Relaxed structures: Ta3Ti on amorphous HfO2

The learned potential PET-MAD made the oxide and the electrode by melting and quenching. DFT then relaxed the atoms toward forces of 0.1 eV/Å.

A periodic stack of oxide and electrode (Hf42O84Ta50Ti17), relaxed in r2SCAN:
193
Lattice="10.5 0 0 0 10.5 0 0 0 25.931" pbc="T T T"
O 8.739 3.028 0.002
Hf 5.224 0.163 0.148
Hf 6.632 6.971 0.669
O 6.624 9.168 0.738
O 1.101 2.311 0.967
O 0.112 7.721 1.195
O 5.163 5.719 1.26
O 8.811 0.76 1.546
O 3.068 4.531 1.502
O 0.392 4.801 1.491
O 4.258 9.502 1.663
O 8.171 6.411 1.8
O 5.582 1.258 1.877
O 1.583 10.197 1.89
Hf 10.088 9.581 2.011
O 2.658 7.181 2.131
Hf 1.651 3.458 2.532
Hf 0.724 6.415 2.672
O 6.03 7.498 2.698
Hf 6.156 9.512 2.76
Hf 4.059 5.896 2.961
O 8.344 8.88 3.016
Hf 2.897 9.07 3.16
Hf 8.624 1.928 3.29
Hf 4.581 2.06 3.401
O 2.596 1.99 3.594
O 10.452 2.906 3.595
O 4.849 4.08 3.609
O 9.986 0.268 3.724
Hf 8.014 6.914 3.682
O 0.844 8.265 3.671
O 2.042 5.16 3.84
O 7.182 0.602 3.965
O 7.745 3.58 3.992
O 9.73 5.71 3.986
O 4.535 10.426 3.97
O 3.911 7.603 4.322
O 6.608 6.12 4.911
O 6.546 8.83 4.932
Hf 8.529 9.799 5.022
Hf 0.906 1.234 5.089
O 2.126 9.911 5.17
O 5.32 2.234 5.283
Hf 9.607 4.022 5.307
O 9.206 7.925 5.296
Hf 6.119 4.191 5.407
O 9.161 1.88 5.478
Hf 5.702 0.25 5.696
Hf 0.705 8.341 5.754
O 1.086 3.12 5.919
Hf 5.242 7.419 5.863
O 4.265 5.449 5.977
O 10.265 10.109 6.055
Hf 2.13 4.884 6.377
O 7.922 3.946 6.535
O 1.891 6.932 6.508
O 10.442 5.199 6.711
O 7.548 10.492 6.721
O 4.638 9.249 6.786
Ti 2.978 0.017 7.116
Ta 7.923 1.963 7.426
Ti 10.075 0.298 7.8
Ta 1.539 2.197 7.906
Ta 4.777 2.512 7.85
Ti 4.593 5.424 7.981
Ti 7.152 4.38 8.363
Ta 6.021 10.381 8.401
Ta 1.86 7.072 8.577
Ta 10.375 5.08 8.732
Ti 4.093 8.486 8.726
Ti 9.411 7.831 9.435
Ta 1.185 9.829 9.363
Ta 2.474 4.231 9.455
Ta 6.5 6.949 9.49
Ta 9.697 2.428 9.572
Ta 3.725 0.963 9.755
Ta 8.395 10.337 10.192
Ta 6.621 1.867 10.326
Ta 5.273 4.199 10.287
Ta 3.86 6.553 10.678
Ta 8.27 4.937 10.879
Ta 5.653 9.321 10.89
Ti 0.589 6.667 11.082
Ta 2.744 9.116 11.343
Ta 1.522 1.586 11.509
Ti 0.581 4.09 11.943
Ta 8.213 7.856 11.888
Ta 10.274 9.822 11.976
Ti 8.861 2.212 12.122
Ti 3.453 3.789 12.248
Ti 6.067 6.172 12.36
Ta 4.29 0.97 12.461
Ta 6.505 3.429 12.864
Ta 6.999 0.227 12.985
Ti 2.586 6.882 13.103
Ta 4.875 8.521 13.338
Ta 8.898 4.861 13.584
Ti 10.427 7.424 13.828
Ti 1.616 9.886 13.787
Ta 10.468 1.97 14.063
Ta 4.299 5.221 14.346
Ta 2.443 2.424 14.528
Ti 7.557 7.478 14.527
Ti 9.125 9.976 14.597
Ta 1.268 5.067 14.724
Ta 5.071 2.262 14.755
Ta 7.929 2.362 15.163
Ta 3.881 10.28 15.247
Ta 6.588 4.816 15.749
Ta 2.392 7.65 15.779
Ta 5.17 7.421 15.877
Ta 6.647 10.034 15.929
Ta 1.062 0.375 16.301
Ta 9.223 5.61 16.271
Ta 0.184 3.141 16.629
Ta 10.116 8.417 16.649
Ta 3.221 4.238 16.709
Ti 8.932 0.78 17.248
Ta 5.912 2.187 17.258
Ta 7.545 7.594 17.346
Ta 3.226 1.484 17.533
Ta 1.056 6.046 17.785
Ta 4.468 9.483 17.875
Ta 8.261 3.768 17.964
Ta 3.773 6.705 18.149
Ta 1.867 8.96 18.202
O 8.502 0.238 19.109
O 6.628 2.64 19.192
O 7.576 7.44 19.388
O 0.518 5.373 19.612
Hf 6.603 0.523 19.723
O 2.711 1.853 19.67
Hf 4.461 3 19.669
Hf 1.249 3.445 19.745
O 4.87 6.715 19.851
O 5.176 9.461 19.902
O 8.419 4.595 20.002
Hf 10.19 0.094 20.058
O 3.085 4.413 20.098
Hf 9.315 6.484 20.112
O 1.604 9.806 20.145
O 10.414 2.05 20.517
O 9.889 8.505 20.741
Hf 3.415 0.209 20.874
O 5.069 1.376 20.906
O 5.497 4.27 20.948
Hf 6.249 7.885 20.885
Hf 7.255 3.505 21.17
O 7.587 1.562 21.316
Hf 4.094 5.653 21.435
Hf 1.383 8.126 21.432
O 7.087 9.628 21.641
O 2.285 6.426 21.803
O 1.224 3.55 21.925
O 7.919 7.11 22.008
O 9.935 0.18 22.104
O 10.268 6.161 22.089
O 3.095 9.053 22.094
O 5.03 7.232 22.415
O 2.926 1.378 22.508
Hf 10.303 2.155 22.645
Hf 8.992 8.86 22.709
O 7.476 4.437 22.916
Hf 6.749 0.693 23.061
O 3.593 4.588 23.091
Hf 1.397 5.138 23.18
O 0.551 8.566 23.176
O 5.665 2.428 23.264
O 8.358 2.042 23.585
O 10.005 3.999 23.644
Hf 8.814 5.856 23.622
Hf 3.711 2.65 23.817
Hf 3.909 8.296 23.922
O 5.167 9.919 24.088
O 8.123 10.079 24.069
O 9.073 7.717 24.415
O 2.443 6.716 24.535
O 0.33 1.585 24.581
Hf 6.98 3.495 24.714
O 2.086 3.88 24.827
O 0.138 5.835 24.885
Hf 0.633 7.861 25.129
O 2.366 9.243 25.101
O 5.015 3.841 25.234
O 7.442 5.485 25.211
O 4.951 7.099 25.167
O 6.732 1.339 25.336
Hf 8.844 0.955 25.427
O 3.531 1.3 25.472
Hf 0.141 3.77 25.687
Hf 3.804 5.347 25.665
Hf 1.684 0.51 25.908
O 10.319 9.921 25.865

A periodic stack of oxide and electrode (Hf42O84Ta50Ti17), relaxed in r2SCAN:
193
Lattice="10.5 0 0 0 10.5 0 0 0 25.8335" pbc="T T T"
O 9.064 8.028 0.115
O 6.39 8.912 0.105
O 0.228 0.78 0.226
Hf 5 3.344 0.315
Hf 6.405 0.431 0.435
O 6.757 2.442 0.441
O 4.439 1.227 0.45
O 0.576 5.692 0.79
O 3.381 8.7 0.902
Hf 2.251 6.928 1.12
O 6.687 6.699 1.569
O 8.01 0.64 1.687
O 3.475 3.231 1.71
O 9.118 3.267 1.672
Hf 5.18 8.134 1.663
O 4.024 6.313 1.802
O 2.126 0.388 1.97
Hf 10.047 1.407 2.024
O 5.725 4.179 2.058
O 1.097 8.216 2.14
Hf 9.538 8.267 2.075
O 5.506 10.151 2.169
Hf 3.899 1.285 2.53
Hf 10.363 4.696 2.502
Hf 7.281 2.988 2.605
O 9.16 6.372 2.576
O 1.876 5.604 2.876
O 7.816 8.637 2.992
O 10.174 10.136 2.959
O 0.648 2.81 3.117
Hf 3.795 4.687 3.138
O 5.825 1.757 3.4
Hf 7.111 6.417 3.563
O 5.495 7.937 3.716
Hf 1.593 9.611 3.693
Hf 7.141 10.442 3.665
O 7.892 4.468 3.844
O 8.442 1.545 3.936
O 3.551 10.401 4.03
O 3.306 2.568 4.163
O 5.33 5.387 4.31
O 2.718 7.996 4.42
O 0.065 4.949 4.528
O 0.149 8.143 4.633
O 1.053 0.869 4.965
Hf 1.375 6.499 4.952
Hf 1.407 3.074 5.124
O 2.821 4.854 5.179
O 8.171 6.821 5.185
Hf 4.475 8.713 5.314
O 8.22 9.815 5.425
O 5.828 10.394 5.355
Hf 9.581 0.877 5.632
Hf 4.248 1.326 5.628
O 9.691 2.939 5.809
Hf 8.839 4.884 5.86
Hf 9.265 8.155 6.249
Hf 4.814 4.989 6.261
O 4.862 3.011 6.487
O 6.85 4.963 6.539
O 3.295 10.066 6.464
O 4.406 7.046 6.552
O 0.167 9.792 6.834
O 1.515 7.129 6.878
Ti 1.687 0.81 7.078
Ta 6.905 10.067 7.288
Ta 9.921 2.761 7.926
Ta 0.125 5.896 8.035
Ti 3.003 6.684 8.076
Ti 5.78 7.619 8.06
Ta 4.264 10.259 8.293
Ta 1.188 8.665 8.376
Ta 4.529 2.598 8.504
Ta 6.942 4.66 8.528
Ta 9.493 10.437 8.607
Ta 1.72 3.797 9.05
Ta 8.914 7.718 9.259
Ta 7.384 1.821 9.373
Ta 2.175 0.896 9.621
Ta 4.224 5.158 9.661
Ti 6.4 9.159 10.026
Ta 8.934 4.471 10.267
Ta 3.546 8.453 10.323
Ta 10.217 1.85 10.518
Ti 1.507 6.301 10.483
Ta 6.741 6.546 10.711
Ta 5.088 0.846 10.809
Ta 0.536 9.241 10.911
Ta 5.929 3.725 11.088
Ta 3.016 3.238 11.537
Ta 8.361 10.079 11.472
Ti 9.609 6.921 11.847
Ta 2.597 0.293 12.174
Ta 7.919 2.342 12.312
Ta 0.111 4.083 12.33
Ta 4.417 6.387 12.272
Ti 2.06 7.903 12.8
Ta 4.987 9.218 12.839
Ta 0 1.099 13.047
Ta 7.672 4.995 13.148
Ta 7.313 7.846 13.371
Ta 5.002 1.386 13.48
Ta 10.12 8.97 13.674
Ta 4.722 4.146 13.834
Ta 2.059 5.334 13.81
Ta 7.738 0.235 14.407
Ta 2.171 2.597 14.375
Ta 9.843 6.279 14.502
Ta 9.628 3.087 14.731
Ta 2.748 10.219 14.774
Ta 3.733 7.251 14.99
Ti 6.726 2.936 15.274
Ta 6.137 6.095 15.472
Ta 10.419 0.292 15.706
Ti 5.476 9.237 15.716
Ta 8.489 8.335 15.915
Ta 1.151 7.954 16.002
Ti 4.29 1.614 16.164
Ti 3.421 4.42 16.292
Ta 0.664 4.739 16.316
Ta 8.285 4.984 16.614
Ti 1.563 2.136 17.066
Ta 8.756 2.188 17.091
Ti 7.365 10.431 17.207
Ti 3.092 9.662 17.431
Ta 4.468 7.052 17.75
Ta 5.704 4.321 17.804
Ta 9.993 6.934 17.946
Ti 10.138 9.648 18.001
Ti 7.237 7.073 18.103
Ti 2.114 5.977 18.22
O 1.559 2.141 19.099
O 9.103 2.612 19.075
O 6.954 10.162 19.099
Hf 3.505 1.794 19.235
O 5.42 2.584 19.278
O 3.673 10.335 19.459
Hf 7.326 1.67 19.643
Hf 8.681 4.733 19.729
O 4.906 7.725 19.706
O 4.99 5.038 19.786
O 0.226 10.342 19.795
O 7.459 6.515 19.921
O 10.115 6.62 19.985
O 2.121 5.315 20.087
Hf 5.427 9.629 20.186
Hf 0.013 1.865 20.429
O 7.323 3.584 20.724
O 10.358 3.935 20.663
Hf 3.725 6.365 20.748
Hf 0.224 8.611 20.771
O 6.046 0.886 21.227
O 8.675 1.132 21.156
Hf 5.319 3.578 21.19
O 3.586 2.351 21.318
O 1.878 7.441 21.393
Hf 0.595 5.582 21.483
Hf 7.502 7.13 21.791
O 9.04 8.455 21.82
O 6.094 8.733 21.924
O 8.802 5.476 22.068
O 3.857 4.718 22.163
O 0.834 1.98 22.292
O 6.21 5.647 22.538
O 0.762 9.39 22.634
O 4.018 7.313 22.736
Hf 7.404 1.185 22.797
Hf 2.595 2.899 23.016
O 6.195 2.898 23
O 1.411 4.552 23.012
Hf 7.646 4.337 23.43
O 0.241 6.882 23.377
Hf 2.158 8.051 23.445
O 8.71 2.635 23.509
O 7.623 7.841 23.818
O 8.986 0.104 23.883
Hf 4.473 5.603 23.933
Hf 9.634 8.704 23.933
Hf 5.431 8.824 23.894
O 6.233 0.211 24.164
Hf 10.464 1.621 24.177
O 3.526 9.463 24.171
O 2.135 1.363 24.358
O 3.721 3.779 24.584
Hf 0.344 5.256 24.728
O 8.754 5.377 24.847
O 2.504 6.415 24.863
O 0.295 3.346 25.024
O 6.182 4.838 25
O 5.277 7.123 25.015
O 1.066 8.87 25.089
Hf 7.34 6.765 25.547
Hf 2.271 10.368 25.765

A periodic stack of oxide and electrode (Hf42O84Ta50Ti17), relaxed in r2SCAN:
193
Lattice="10.5 0 0 0 10.5 0 0 0 25.6913" pbc="T T T"
O 6.526 0.868 0.022
O 1.239 0.521 0.097
Hf 1.302 4.229 0.457
O 7.952 2.951 0.727
Hf 6.257 9.533 0.817
O 7.2 5.487 1.177
O 9.793 6.053 1.153
O 4.876 2.79 1.31
O 10.423 3.066 1.412
O 1.953 6.073 1.381
Hf 10.315 0.803 1.471
O 7.62 8.014 1.545
O 2.448 8.696 1.463
O 4.133 0.157 1.567
O 4.538 6.428 1.617
Hf 6.653 1.879 1.836
O 10.134 9.224 1.782
O 2.622 3.776 2.038
Hf 8.739 4.357 2.049
O 7.602 0.058 2.086
Hf 0.592 7.501 2.086
O 1.639 0.943 2.576
O 5.49 8.726 2.633
Hf 6.355 6.74 2.655
Hf 3.569 2.091 2.857
Hf 3.621 9.133 2.998
Hf 3.331 5.48 3.071
O 8.023 2.661 3.268
Hf 8.498 9.235 3.328
O 5.458 1.511 3.503
O 7.298 5.144 3.633
O 2.357 7.537 3.606
O 9.835 0.43 3.661
O 9.92 4.901 3.651
O 10.161 7.601 3.919
O 4.454 3.866 4.062
O 7.559 7.668 4.144
O 4.872 6.454 4.176
O 3.399 0.182 4.281
Hf 1.25 0.707 4.55
O 2.158 2.59 4.516
O 2.139 5.187 4.728
O 7.477 10.44 4.737
Hf 8.489 1.666 4.975
Hf 0.469 4.022 5.088
Hf 8.696 6.21 5.071
Hf 6.369 4.179 5.228
Hf 5.341 0.527 5.344
O 10.449 2.031 5.487
Hf 1.321 7.343 5.496
O 1.221 9.449 5.602
O 8.527 4 5.701
O 6.638 2.192 5.828
O 5.113 9.041 5.871
Hf 3.296 3.668 6.025
O 0.036 5.831 6.069
O 6.861 6.049 6.057
Hf 4.97 7.048 6.151
O 4.069 1.874 6.331
O 3.021 6.946 6.535
O 4.905 4.764 6.575
O 1.462 3.683 6.957
Ti 0.2 2.234 7.589
Ta 0.661 9.564 7.597
Ti 8.691 3.971 7.722
Ta 7.043 1.392 7.832
Ta 5.56 9.494 7.925
Ti 7.235 6.323 7.999
Ta 10.162 6.689 8.023
Ti 4.223 1.535 8.308
Ta 2.488 7.045 8.622
Ta 8.187 8.796 8.57
Ti 4.9 4.773 8.675
Ta 2.074 4.105 8.946
Ta 3.124 9.567 9.17
Ta 9.284 0.767 9.331
Ta 1.467 1.377 9.894
Ta 7.148 3.124 9.969
Ta 0.275 8.586 10.035
Ta 9.998 3.551 10.122
Ta 6.238 0.405 10.278
Ta 8.506 6.441 10.32
Ta 5.644 7.805 10.301
Ta 4.197 2.933 10.828
Ti 0.767 5.958 10.762
Ta 3.368 5.66 11.033
Ta 8.349 9.402 11.248
Ta 3.656 0.281 11.328
Ti 6.107 5.111 11.433
Ta 2.552 8.29 11.9
Ti 8.897 1.798 12.112
Ta 0.675 0 12.23
Ti 1.413 3.396 12.332
Ta 8.936 4.723 12.484
Ta 10.17 7.622 12.592
Ta 6.144 2.301 12.78
Ta 7.409 7.298 12.761
Ta 5.681 9.649 12.937
Ta 4.701 6.933 13.147
Ta 4.031 4.203 13.378
Ta 3.311 1.456 13.656
Ta 1.859 6.184 13.87
Ta 8.497 9.858 13.875
Ta 6.659 5.13 14.338
Ta 0.253 1.486 14.625
Ta 0.724 9.101 14.653
Ti 9.996 4.336 14.917
Ta 3.444 8.735 14.873
Ta 7.954 2.247 14.968
Ta 9.108 7.028 15.156
Ta 6.366 8.083 15.338
Ta 2.107 3.781 15.403
Ta 5.739 0.3 15.595
Ta 5.043 2.975 15.752
Ta 4.243 5.9 15.836
Ta 2.675 0.849 16.064
Ta 8.679 10.412 16.392
Ta 7.715 4.433 16.656
Ti 1.614 7.035 16.744
Ti 9.985 2.571 16.986
Ti 0.935 9.791 17.381
Ti 10.105 5.44 17.627
Ta 4.297 8.299 17.555
Ti 6.725 6.769 17.734
Ti 6.987 1.94 17.784
Ta 9.216 8.074 17.773
Ti 2.835 2.969 17.873
Ta 4.382 0.671 18.072
Ta 6.685 9.66 18.239
O 1.354 6.159 18.693
O 1.358 2.742 19.27
O 1.024 9.909 19.325
O 3.58 4.128 19.399
O 3.416 7.7 19.395
Hf 7.989 4.509 19.561
O 9.963 4.696 19.575
O 6.797 6.21 19.578
O 7.184 2.602 19.721
O 9.546 7.923 19.779
Hf 4.637 6.011 19.885
Hf 1.25 7.954 19.853
Hf 5.046 2.712 20.037
Hf 1.473 4.643 20.067
O 3.689 0.889 20.272
Hf 1.003 1.112 20.342
O 7.019 9.825 20.305
Hf 4.391 9.254 20.492
Hf 7.664 7.801 20.589
O 9.629 1.219 20.797
O 5.765 4.514 21.053
Hf 7.66 1.188 21.232
O 2.934 5.742 21.159
O 5.396 7.501 21.296
O 2.46 9.011 21.27
O 8.319 5.79 21.644
O 5.634 1.678 21.686
O 0.571 7.224 21.862
O 0.881 4.498 22.021
O 1.788 1.634 22.127
O 7.892 2.983 22.42
O 7.56 8.452 22.501
O 4.828 9.779 22.479
Hf 3.844 1.146 22.577
Hf 6.903 4.67 22.787
O 3.785 3.347 22.933
Hf 10.017 5.775 22.972
Hf 1.586 8.559 23.049
O 7.81 0.535 23.144
Hf 2.673 5.036 23.063
O 0.074 9.951 23.098
Hf 5.613 8.093 23.326
O 3.549 6.979 23.503
O 2.537 10.285 23.605
Hf 0.81 1.374 23.946
Hf 8.79 9.455 23.917
O 6.339 6.292 24.035
O 9.883 2.626 24.131
O 8.562 5.041 24.222
O 9.522 7.498 24.206
O 6.217 3.414 24.33
O 1.058 5.448 24.38
Hf 7.961 2.152 24.47
O 4.152 1.185 24.619
O 2.033 2.84 24.924
O 7.124 8.617 24.912
Hf 4.39 3.11 25.049
O 1.871 8.233 24.985
O 3.479 4.955 25.133
O 4.625 8.633 25.324
O 9.212 0.421 25.375
Hf 8.005 6.634 25.4
Hf 2.999 10.065 25.593
Hf 3.324 6.934 25.651

A periodic stack of oxide and electrode (Hf42O84Ta50Ti17), relaxed in r2SCAN:
193
Lattice="10.5 0 0 0 10.5 0 0 0 25.3007" pbc="T T T"
Hf 5.543 4.354 0.138
O 9.183 8.022 0.121
Hf 3.105 7.114 0.196
O 5.119 0.405 0.252
Hf 3.512 1.844 0.511
O 1.536 1.238 0.817
Hf 7.405 6.989 0.773
O 7.553 10.202 0.908
O 3.009 9.108 0.995
O 8.854 2.841 1.222
O 9.074 5.806 1.258
O 1.357 6.516 1.356
O 5.478 7.706 1.532
Hf 7.094 1.732 1.563
O 5.202 2.758 1.64
O 3.86 5.663 1.557
O 6.54 5.248 1.664
O 0.658 9.361 1.823
O 2.744 3.322 1.88
Hf 5.179 9.719 1.907
Hf 9.182 9.498 2.023
O 3.764 0.839 2.363
Hf 8.713 4.367 2.639
Hf 2.092 5.055 2.554
O 7.86 8.017 2.625
O 8.958 0.808 2.769
Hf 2.129 10.153 2.933
O 0.255 4.114 2.984
O 6.361 0.347 3.132
Hf 5.262 6.104 3.072
O 7.299 2.958 3.2
O 3.902 9.206 3.454
Hf 3.862 2.559 3.557
O 1.841 1.46 3.817
O 7.347 5.749 3.837
O 5.043 4.315 4.029
O 3.114 6.383 3.991
O 9.219 9.217 4.336
O 2.507 3.903 4.367
O 5.517 7.52 4.544
Hf 8.184 0.535 4.608
Hf 7.581 7.685 4.625
O 1.634 9.085 4.638
Hf 0.619 2.807 4.684
O 8.972 3.945 4.811
Hf 6.784 3.908 5.054
Hf 3.503 8.167 5.109
O 9.827 1.411 5.358
O 4.427 2.034 5.471
O 7.048 1.87 5.622
O 9.225 7.048 5.637
O 7.006 9.578 5.787
Hf 2.632 5.379 5.859
Hf 0.083 8.58 5.923
O 0.791 4.424 6.015
O 1.316 6.977 6.24
Hf 5.387 0.406 6.309
O 7.241 5.555 6.301
Hf 9.376 5.153 6.424
O 3.733 9.721 6.42
O 1.501 1.936 6.567
O 3.795 6.959 6.803
Ti 10.139 1.227 7.354
Ta 4.713 3.057 7.535
Ta 7.336 2.242 7.648
Ta 7.878 9.819 7.811
Ta 1.54 3.483 7.892
Ti 6.712 4.962 8.008
Ta 2.517 0.714 8.063
Ti 3.672 8.618 8.207
Ta 0.877 6.601 8.32
Ta 3.771 5.574 8.538
Ta 8.604 7.203 8.656
Ta 0.178 9.388 9.015
Ta 9.345 4.143 9.157
Ta 5.667 0.484 9.398
Ta 8.673 1.16 9.806
Ta 3.555 2.658 9.905
Ta 0.807 1.884 10.11
Ta 5.438 7.661 10.054
Ti 6.54 3.165 10.21
Ta 1.562 4.714 10.334
Ta 2.347 7.482 10.412
Ta 7.936 8.936 10.666
Ta 3.016 10.255 10.711
Ta 7.551 5.783 10.838
Ta 10.118 6.853 10.933
Ta 4.337 5.03 11.363
Ta 10.214 10.265 11.661
Ta 9.73 3.593 11.903
Ta 5.507 9.59 12.17
Ti 7.655 1.099 12.337
Ta 4.867 1.899 12.318
Ta 2.379 3.078 12.507
Ta 3.632 7.571 12.716
Ti 6.167 6.711 12.792
Ti 6.77 4.002 12.901
Ta 1.466 5.823 12.883
Ta 0.649 8.546 13.332
Ta 9.019 5.899 13.481
Ta 7.906 8.671 13.562
Ti 3.161 10.198 13.634
Ta 0.755 1.38 13.692
Ti 3.978 5.013 14.087
Ta 8.899 2.907 14.375
Ta 6.033 0.546 14.613
Ti 5.281 8.201 14.841
Ta 9.241 0.023 14.943
Ti 1.253 4.265 15.032
Ti 2.272 7.539 15.219
Ti 3.054 1.858 15.282
Ta 5.653 3.364 15.414
Ta 6.944 6.193 15.71
Ta 9.922 7.66 15.7
Ta 1.36 10.113 15.792
Ta 9.224 4.894 16.224
Ta 7.305 9.295 16.472
Ta 7.837 1.811 16.554
Ta 3.954 9.608 16.584
Ti 0.352 2.207 16.688
Ta 3.838 6.081 16.68
Ta 5.192 1.458 17.431
Ta 1.084 5.881 17.464
Ta 3.167 3.519 17.552
Ta 6.008 4.51 17.916
Ti 5.735 7.665 17.898
Hf 9.829 10.025 17.948
Ti 8.685 7.018 18.012
O 0.019 7.858 18.05
O 9.315 1.711 18.154
Ta 2.245 0.757 18.304
Ti 2.014 8.421 18.289
O 7.181 3.454 19.331
Hf 7.657 1.41 19.36
O 5.658 1.009 19.541
O 1.286 5.829 19.572
Hf 3.62 5.997 19.554
O 5.94 8.61 19.564
O 0.677 10.411 19.608
O 3.102 3.946 19.669
O 5.634 5.496 19.681
Hf 4.271 9.818 19.846
O 8.549 9.955 19.797
Hf 1.003 3.723 19.902
O 3.136 8.024 20.014
O 8.677 6.916 20.057
O 3.066 1.129 20.237
Hf 4.588 2.623 20.472
O 9.616 4.43 20.602
Hf 7.449 4.833 20.856
Hf 7.453 8.446 20.908
Hf 10.429 6.408 21.09
O 0.546 2.14 21.239
Hf 9.991 0.222 21.28
O 8.299 1.523 21.292
O 0.829 8.091 21.42
O 5.943 3.638 21.663
O 1.285 4.764 21.833
O 6.912 6.597 21.769
O 3.619 6.27 21.919
O 3.416 9.858 21.893
O 3.258 3.031 21.959
O 5.894 8.883 22.146
O 5.178 1.317 22.242
Hf 2.615 8.065 22.227
Hf 2.285 1.304 22.33
O 8.796 9.261 22.299
O 8.12 4.07 22.591
Hf 10.127 3.8 22.772
Hf 7.095 2.298 22.913
O 0.785 10.485 22.881
O 9.919 6.082 23.006
Hf 2.967 4.598 23.188
Hf 5.724 7.026 23.306
Hf 5.029 10.237 23.471
O 9.243 2.054 23.644
O 6.986 0.392 23.659
O 1.359 2.71 23.714
O 4.06 8.249 23.894
O 3.048 0.535 24.141
O 1.491 8.077 24.234
O 4.409 5.773 24.314
Hf 8.347 9.628 24.274
O 1.917 5.707 24.418
O 6.837 5.766 24.522
O 6.775 8.298 24.505
O 3.942 3.349 24.571
O 10.259 4.264 24.804
O 6.715 2.824 24.871
Hf 10.48 6.268 25.023
Hf 1.391 9.915 25.049
O 9.914 0.075 25.265
Hf 10.36 2.254 25.277
